Relaxed structures from a DFT study of MoP (P-6m2); WC-type structure, in tension along [10-10]

They can include metastable forms, forms that only their symmetry keeps from distorting, and reference structures, such as a clean host or a free molecule. Many lattices were held, and may come from another functional.

The crystal (MoP), relaxed in r2SCAN with its tensile strain held at 1% and its other strains free:
{"group": "Amm2", "cell": {"a": 3.175, "b": 3.228, "c": 5.66}, "sites": [["Mo", "2a", 0, 0, 0.0005], ["P", "2b", 0.5, 0, 0.3328]]}

The crystal (MoP), relaxed in r2SCAN with its tensile strain held at 2.5% and its other strains free:
{"group": "Amm2", "cell": {"a": 3.163, "b": 3.216, "c": 5.744}, "sites": [["Mo", "2a", 0, 0, 0.0013], ["P", "2b", 0.5, 0, 0.3321]]}

The crystal (MoP), relaxed in r2SCAN with its tensile strain held at 5% and its other strains free:
{"group": "Amm2", "cell": {"a": 3.144, "b": 3.202, "c": 5.884}, "sites": [["Mo", "2a", 0, 0, 0.0023], ["P", "2b", 0.5, 0, 0.331]]}

The crystal (MoP), relaxed in r2SCAN with its tensile strain held at 7.5% and its other strains free:
{"group": "Amm2", "cell": {"a": 3.125, "b": 3.187, "c": 6.024}, "sites": [["Mo", "2a", 0, 0, 0.0032], ["P", "2b", 0.5, 0, 0.3301]]}

The crystal (MoP), relaxed in r2SCAN with its tensile strain held at 10% and its other strains free:
{"group": "Amm2", "cell": {"a": 3.105, "b": 3.173, "c": 6.164}, "sites": [["Mo", "2a", 0, 0, 0.004], ["P", "2b", 0.5, 0, 0.3294]]}

The crystal (MoP), relaxed in r2SCAN with its tensile strain held at 12.5% and its other strains free:
{"group": "Amm2", "cell": {"a": 3.087, "b": 3.16, "c": 6.304}, "sites": [["Mo", "2a", 0, 0, 0.0046], ["P", "2b", 0.5, 0, 0.3288]]}

The crystal (MoP), relaxed in r2SCAN with its tensile strain held at 15% and its other strains free:
{"group": "Amm2", "cell": {"a": 3.065, "b": 3.151, "c": 6.444}, "sites": [["Mo", "2a", 0, 0, 0.0049], ["P", "2b", 0.5, 0, 0.3284]]}

The crystal (MoP), relaxed in r2SCAN with its tensile strain held at 20% and its other strains free:
{"group": "Amm2", "cell": {"a": 2.996, "b": 3.145, "c": 6.724}, "sites": [["Mo", "2a", 0, 0, 0.0056], ["P", "2b", 0.5, 0, 0.3277]]}

The crystal (MoP), relaxed in r2SCAN with its tensile strain held at 22.5% and its other strains free:
{"group": "Amm2", "cell": {"a": 2.932, "b": 3.157, "c": 6.864}, "sites": [["Mo", "2a", 0, 0, 0.0065], ["P", "2b", 0.5, 0, 0.3268]]}

The crystal (MoP), relaxed in r2SCAN with its tensile strain held at 18.45% and its other strains free:
{"group": "Amm2", "cell": {"a": 3.019, "b": 3.145, "c": 6.637}, "sites": [["Mo", "2a", 0, 0, 0.0055], ["P", "2b", 0.5, 0, 0.3278]]}

The crystal (MoP), relaxed in r2SCAN with its tensile strain held at 17.5% and its other strains free:
{"group": "Amm2", "cell": {"a": 3.034, "b": 3.146, "c": 6.584}, "sites": [["Mo", "2a", 0, 0, 0.0053], ["P", "2b", 0.5, 0, 0.328]]}

The crystal (MoP), relaxed in PBEsol with its tensile strain held at 1% and its other strains free:
{"group": "Amm2", "cell": {"a": 3.167, "b": 3.199, "c": 5.611}, "sites": [["Mo", "2a", 0, 0, 0.0006], ["P", "2b", 0.5, 0, 0.3327]]}

The crystal (MoP), relaxed in PBEsol with its tensile strain held at 2.5% and its other strains free:
{"group": "Amm2", "cell": {"a": 3.155, "b": 3.188, "c": 5.694}, "sites": [["Mo", "2a", 0, 0, 0.0015], ["P", "2b", 0.5, 0, 0.3319]]}

The crystal (MoP), relaxed in PBEsol with its tensile strain held at 5% and its other strains free:
{"group": "Amm2", "cell": {"a": 3.134, "b": 3.173, "c": 5.833}, "sites": [["Mo", "2a", 0, 0, 0.0026], ["P", "2b", 0.5, 0, 0.3307]]}

The crystal (MoP), relaxed in PBEsol with its tensile strain held at 7.5% and its other strains free:
{"group": "Amm2", "cell": {"a": 3.113, "b": 3.158, "c": 5.972}, "sites": [["Mo", "2a", 0, 0, 0.0037], ["P", "2b", 0.5, 0, 0.3297]]}

The crystal (MoP), relaxed in PBEsol with its tensile strain held at 10% and its other strains free:
{"group": "Amm2", "cell": {"a": 3.092, "b": 3.145, "c": 6.111}, "sites": [["Mo", "2a", 0, 0, 0.0046], ["P", "2b", 0.5, 0, 0.3288]]}

The crystal (MoP), relaxed in PBEsol with its tensile strain held at 12.5% and its other strains free:
{"group": "Amm2", "cell": {"a": 3.071, "b": 3.132, "c": 6.25}, "sites": [["Mo", "2a", 0, 0, 0.0054], ["P", "2b", 0.5, 0, 0.328]]}

The crystal (MoP), relaxed in PBEsol with its tensile strain held at 15% and its other strains free:
{"group": "Amm2", "cell": {"a": 3.045, "b": 3.123, "c": 6.388}, "sites": [["Mo", "2a", 0, 0, 0.0059], ["P", "2b", 0.5, 0, 0.3274]]}

The crystal (MoP), relaxed in PBEsol with its tensile strain held at 20% and its other strains free:
{"group": "Amm2", "cell": {"a": 2.973, "b": 3.112, "c": 6.666}, "sites": [["Mo", "2a", 0, 0, 0.0073], ["P", "2b", 0.5, 0, 0.3261]]}

The crystal (MoP), relaxed in PBEsol with its tensile strain held at 22.5% and its other strains free:
{"group": "Amm2", "cell": {"a": 2.915, "b": 3.117, "c": 6.805}, "sites": [["Mo", "2a", 0, 0, 0.0081], ["P", "2b", 0.5, 0, 0.3252]]}

The crystal (MoP), relaxed in PBEsol with its tensile strain held at 18.45% and its other strains free:
{"group": "Amm2", "cell": {"a": 2.998, "b": 3.113, "c": 6.58}, "sites": [["Mo", "2a", 0, 0, 0.0069], ["P", "2b", 0.5, 0, 0.3264]]}

The crystal (MoP), relaxed in PBEsol with its tensile strain held at 17.5% and its other strains free:
{"group": "Amm2", "cell": {"a": 3.012, "b": 3.115, "c": 6.527}, "sites": [["Mo", "2a", 0, 0, 0.0066], ["P", "2b", 0.5, 0, 0.3267]]}

The crystal (MoP), relaxed in RPBE with its tensile strain held at 1% and its other strains free:
{"group": "Amm2", "cell": {"a": 3.199, "b": 3.248, "c": 5.696}, "sites": [["Mo", "2a", 0, 0, 0.0005], ["P", "2b", 0.5, 0, 0.3328]]}

The crystal (MoP), relaxed in RPBE with its tensile strain held at 2.5% and its other strains free:
{"group": "Amm2", "cell": {"a": 3.187, "b": 3.238, "c": 5.781}, "sites": [["Mo", "2a", 0, 0, 0.0013], ["P", "2b", 0.5, 0, 0.332]]}

The crystal (MoP), relaxed in RPBE with its tensile strain held at 5% and its other strains free:
{"group": "Amm2", "cell": {"a": 3.167, "b": 3.222, "c": 5.922}, "sites": [["Mo", "2a", 0, 0, 0.0024], ["P", "2b", 0.5, 0, 0.3309]]}

The crystal (MoP), relaxed in RPBE with its tensile strain held at 7.5% and its other strains free:
{"group": "Amm2", "cell": {"a": 3.147, "b": 3.207, "c": 6.063}, "sites": [["Mo", "2a", 0, 0, 0.0034], ["P", "2b", 0.5, 0, 0.3299]]}

The crystal (MoP), relaxed in RPBE with its tensile strain held at 10% and its other strains free:
{"group": "Amm2", "cell": {"a": 3.127, "b": 3.194, "c": 6.204}, "sites": [["Mo", "2a", 0, 0, 0.0042], ["P", "2b", 0.5, 0, 0.3291]]}

The crystal (MoP), relaxed in RPBE with its tensile strain held at 12.5% and its other strains free:
{"group": "Amm2", "cell": {"a": 3.105, "b": 3.183, "c": 6.345}, "sites": [["Mo", "2a", 0, 0, 0.0048], ["P", "2b", 0.5, 0, 0.3286]]}

The crystal (MoP), relaxed in RPBE with its tensile strain held at 15% and its other strains free:
{"group": "Amm2", "cell": {"a": 3.081, "b": 3.174, "c": 6.486}, "sites": [["Mo", "2a", 0, 0, 0.0052], ["P", "2b", 0.5, 0, 0.3281]]}

The crystal (MoP), relaxed in RPBE with its tensile strain held at 20% and its other strains free:
{"group": "Amm2", "cell": {"a": 3.009, "b": 3.168, "c": 6.768}, "sites": [["Mo", "2a", 0, 0, 0.0062], ["P", "2b", 0.5, 0, 0.3272]]}

The crystal (MoP), relaxed in RPBE with its tensile strain held at 22.5% and its other strains free:
{"group": "Amm2", "cell": {"a": 2.953, "b": 3.172, "c": 6.909}, "sites": [["Mo", "2a", 0, 0, 0.0071], ["P", "2b", 0.5, 0, 0.3262]]}

The crystal (MoP), relaxed in RPBE with its tensile strain held at 17.5% and its other strains free:
{"group": "Amm2", "cell": {"a": 3.048, "b": 3.168, "c": 6.627}, "sites": [["Mo", "2a", 0, 0, 0.0058], ["P", "2b", 0.5, 0, 0.3276]]}

The crystal (MoP), relaxed in RPBE with its tensile strain held at 18.6% and its other strains free:
{"group": "Amm2", "cell": {"a": 3.032, "b": 3.168, "c": 6.689}, "sites": [["Mo", "2a", 0, 0, 0.0059], ["P", "2b", 0.5, 0, 0.3274]]}
